Relaxed crystal structures

HfSb (P63/mmc), relaxed in r2SCAN:
{"group": "P6_3/mmc", "cell": {"a": 4.105, "c": 13.296}, "sites": [["Hf", "4f", "1/3", "2/3", 0.619], ["Sb", "2a", 0, 0, 0], ["Sb", "2c", "1/3", "2/3", 0.25]]}

HfAs (P213), relaxed in r2SCAN:
{"group": "P2_13", "cell": {"a": 5.294}, "sites": [["Hf", "4a", 0.1015, 0.1015, 0.1015], ["As", "4a", 0.4104, 0.4104, 0.4104]]}
